Relaxed structures from a DFT study of one O2 molecule on free-standing monolayer h-BN with a six-atom hole (one ring) whose 6 rim atoms each carry one H

They can include metastable forms, forms that only their symmetry keeps from distorting, and reference structures, such as a clean host or a free molecule. Many lattices were held, and may come from another functional. Learned potentials proposed many of the starting structures, and made any amorphous part.

A sheet (33 B, 6 H, 33 N and 2 O atoms, net moment 2 μB), relaxed in r2SCAN+rVV10:
74
Lattice="14.9898 0 0 -7.4949 12.9816 0 0 0 14" pbc="T T F"
H 13.497 0.865 5.648
H 7.503 11.25 5.639
H 5.818 12.009 5.734
N 11.242 0.726 5.804
B 12.465 1.459 5.764
N 12.488 2.882 5.847
N 6.254 9.367 5.802
N 8.744 9.367 5.85
B 4.994 10.09 5.804
B 7.5 10.06 5.762
N 4.947 11.507 5.772
B 3.743 12.255 5.806
N 8.745 0.72 5.902
B 7.499 1.441 5.936
B 9.99 1.444 5.868
H 0.002 1.936 5.928
N 0.003 2.942 5.93
N 7.499 2.884 5.94
N 9.994 2.884 5.89
B -1.247 3.611 5.893
B 8.745 3.605 5.919
B 11.24 3.608 5.885
N 6.25 5.046 5.939
N 8.747 5.046 5.921
N 11.244 5.048 5.91
N -1.249 5.053 5.914
N 1.256 5.053 5.949
B -2.496 5.77 5.913
B 0.003 5.77 5.932
B 2.503 5.77 5.944
B 5.001 5.767 5.933
B 7.498 5.765 5.918
B 9.996 5.767 5.915
N -2.494 7.21 5.921
N 0.004 7.212 5.932
N 2.502 7.21 5.922
N 5 7.207 5.899
N 7.498 7.206 5.889
N 9.997 7.207 5.911
B -3.742 7.929 5.915
B -1.245 7.931 5.929
B 1.252 7.932 5.921
B 3.749 7.929 5.892
B 6.249 7.924 5.867
B 8.748 7.924 5.886
N -3.74 9.367 5.918
N -1.244 9.373 5.934
N 1.252 9.373 5.908
N 3.747 9.367 5.854
B -4.987 10.09 5.901
B -2.493 10.093 5.937
B 0.004 10.094 5.923
B 2.5 10.093 5.872
N -4.942 11.507 5.947
N 0.004 11.537 5.925
N 2.494 11.537 5.856
H -5.814 12.009 5.95
B -1.243 12.258 5.948
B 1.25 12.258 5.894
N 3.754 0.726 5.988
N 6.252 0.72 5.958
H 1.495 0.859 6.012
B 5.007 1.444 5.975
B 2.53 1.457 5.996
N 2.509 2.882 5.982
N 5.003 2.885 5.973
B 1.253 3.611 5.957
B 3.757 3.608 5.972
B 6.252 3.605 5.953
N 3.753 5.048 5.954
N -2.487 11.537 5.955
B -3.738 12.255 5.967
O 7.501 12.393 8.263
O 14.413 0.484 8.361

A sheet (33 B, 6 H, 33 N and 2 O atoms), relaxed in r2SCAN+rVV10:
74
Lattice="14.9898 0 0 -7.4949 12.9816 0 0 0 14" pbc="T T F"
H 5.865 12.965 5.629
O 13.537 0.892 5.9
B 12.436 1.498 6.472
N 12.491 2.913 6.732
H -5.803 12.033 6.742
N 11.233 0.747 6.763
B 9.987 1.469 6.872
N 9.991 2.911 6.871
B -1.244 3.634 6.872
B 8.744 3.63 6.949
B 11.246 3.63 6.852
N -1.251 5.08 6.937
N 11.243 5.072 6.929
B -2.497 5.795 6.941
B -4.988 10.118 6.948
N -4.941 11.543 6.92
B 3.732 12.292 6.931
N 8.742 0.747 6.96
B 7.495 1.469 7.007
H 0 1.96 7.006
N 7.495 2.91 7.007
N 0 2.968 7.007
N 6.246 5.072 7.045
N 8.744 5.072 6.968
B 0 5.794 7.011
B 7.495 5.789 7.006
B 9.995 5.79 6.956
N -2.498 7.238 6.976
N 0 7.239 7.012
N 2.498 7.238 7.043
N 4.996 7.234 7.044
N 7.495 7.234 7.005
N 9.994 7.234 6.969
B 6.244 7.949 7.034
B 8.746 7.949 6.975
B -3.745 7.955 6.982
B -1.248 7.958 6.997
B 1.248 7.958 7.026
B 3.745 7.955 7.033
N -3.744 9.396 6.999
N -1.248 9.401 7.009
N 1.248 9.401 7.014
N 3.744 9.396 7.015
N 8.741 9.398 6.953
B -2.495 10.122 7.017
B 0 10.121 7.011
B 2.495 10.122 7
B 7.495 10.089 7.001
H 7.495 11.288 6.999
N 0 11.564 7.01
N 2.489 11.564 6.953
B -1.244 12.286 7.049
B 1.244 12.287 6.968
N 6.248 0.747 7.054
B 5.002 1.469 7.141
N 4.998 2.911 7.143
B 1.243 3.634 7.144
B 6.245 3.63 7.064
N 1.251 5.08 7.083
N 3.746 5.072 7.087
B 2.496 5.795 7.078
B 4.994 5.79 7.058
N 6.249 9.398 7.053
B 4.988 10.118 7.059
N 4.941 11.544 7.083
N -2.489 11.564 7.062
B -3.732 12.292 7.078
N 3.756 0.747 7.246
B 3.743 3.63 7.162
N 2.499 2.913 7.282
H 5.805 12.033 7.257
B 2.552 1.497 7.537
O 1.449 0.889 8.103
H -5.869 12.96 8.371

A sheet (33 B, 6 H, 33 N and 2 O atoms, net moment 2 μB), relaxed in r2SCAN+rVV10:
74
Lattice="14.9898 0 0 -7.4949 12.9816 0 0 0 14" pbc="T T F"
H 13.435 0.882 5.577
B 12.407 1.478 5.72
N 11.186 0.745 5.805
H -0.053 1.957 5.777
N 12.431 2.902 5.786
N -0.053 2.963 5.807
B -1.303 3.631 5.811
H 7.445 11.276 5.846
H 5.764 12.029 5.824
B 3.688 12.275 5.843
N 8.689 0.74 5.909
H 1.438 0.877 5.894
B 2.474 1.476 5.915
B 7.443 1.461 5.933
B 9.934 1.463 5.867
N 2.453 2.901 5.9
N 4.947 2.904 5.943
N 7.443 2.903 5.934
N 9.938 2.904 5.877
B 1.197 3.631 5.866
B 3.701 3.627 5.926
B 6.196 3.625 5.942
B 8.69 3.624 5.915
B 11.184 3.627 5.854
N -1.305 5.072 5.862
N 1.2 5.072 5.894
N 3.697 5.067 5.93
N 6.194 5.065 5.943
N 8.691 5.065 5.929
N 11.188 5.067 5.892
B -2.552 5.789 5.89
B -0.053 5.789 5.89
B 2.447 5.789 5.92
B 4.945 5.786 5.939
B 7.443 5.784 5.94
B 9.94 5.786 5.922
N -2.55 7.229 5.922
N -0.052 7.231 5.918
N 2.446 7.229 5.929
N 4.944 7.227 5.937
N 7.443 7.226 5.942
N 9.941 7.226 5.941
B -3.798 7.948 5.94
B 3.693 7.948 5.929
B 6.193 7.943 5.932
B 8.692 7.943 5.944
B -1.301 7.951 5.929
B 1.196 7.951 5.927
N -1.3 9.392 5.946
N 1.196 9.392 5.93
N 3.691 9.387 5.914
N 6.198 9.387 5.907
N 8.688 9.387 5.941
B -0.052 10.113 5.938
B 2.444 10.113 5.912
B 4.939 10.11 5.89
B 7.443 10.081 5.898
N 4.892 11.527 5.85
N -0.052 11.556 5.937
N 2.438 11.556 5.889
B 1.194 12.277 5.911
N 3.698 0.745 5.953
N 6.196 0.74 5.951
B 4.951 1.463 5.951
N -3.795 9.386 5.957
B -5.043 10.109 5.964
B -2.548 10.113 5.958
N -4.997 11.526 5.993
N -2.543 11.556 5.964
H -5.869 12.028 6.002
B -3.793 12.274 5.972
B -1.299 12.277 5.951
O 7.227 12.903 8.23
O 14.011 0.899 8.423

A sheet (33 B, 6 H, 33 N and 2 O atoms, net moment 2 μB), relaxed in r2SCAN+rVV10:
74
Lattice="14.9898 0 0 -7.4949 12.9816 0 0 0 14" pbc="T T F"
O 1.306 0.785 5.535
O 0.308 0.14 5.831
N 11.263 0.74 8.041
B 10.01 1.458 8.05
B 5.014 10.105 8.035
N 4.967 11.521 8
N 2.514 11.551 8.044
H 5.839 12.024 7.987
B 3.764 12.27 8.026
N 6.271 0.735 8.118
N 8.765 0.735 8.059
H 13.522 0.872 8.096
B 7.518 1.456 8.084
B 12.487 1.47 8.075
N 5.024 2.899 8.149
N 7.518 2.898 8.079
N 10.014 2.899 8.056
N 12.509 2.896 8.09
B -1.226 3.625 8.128
B 6.272 3.62 8.103
B 8.766 3.62 8.063
B 11.26 3.623 8.069
N -1.229 5.067 8.107
N 1.276 5.067 8.15
N 3.774 5.062 8.126
N 6.27 5.061 8.085
N 8.767 5.061 8.062
N 11.264 5.062 8.07
B -2.475 5.785 8.084
B 0.024 5.784 8.118
B 2.523 5.785 8.125
B 5.021 5.781 8.092
B 7.519 5.78 8.069
B 10.016 5.782 8.066
N -2.474 7.225 8.083
N 0.024 7.226 8.096
N 2.521 7.224 8.093
N 5.02 7.222 8.07
N 7.519 7.221 8.067
N 10.017 7.222 8.074
B -3.722 7.944 8.087
B -1.225 7.946 8.089
B 1.272 7.946 8.087
B 3.769 7.943 8.072
B 6.269 7.938 8.063
B 8.768 7.939 8.08
N -3.72 9.382 8.111
N -1.225 9.388 8.093
N 1.271 9.387 8.07
N 3.766 9.381 8.051
N 6.273 9.382 8.058
N 8.763 9.383 8.106
B -4.967 10.106 8.136
B -2.473 10.109 8.116
B 0.023 10.109 8.082
B 2.519 10.108 8.053
B 7.517 10.077 8.097
H 7.516 11.273 8.128
N -2.467 11.552 8.144
N 0.023 11.551 8.084
B -1.223 12.273 8.117
B 1.27 12.273 8.062
N 3.776 0.741 8.235
B 5.027 1.458 8.164
H 0.023 1.95 8.213
N 2.53 2.898 8.238
N 0.024 2.957 8.186
B 1.274 3.626 8.198
B 3.778 3.623 8.169
N -4.921 11.523 8.188
H -5.793 12.025 8.218
B -3.717 12.271 8.196
B 2.555 1.474 8.316
H 1.526 0.88 8.465
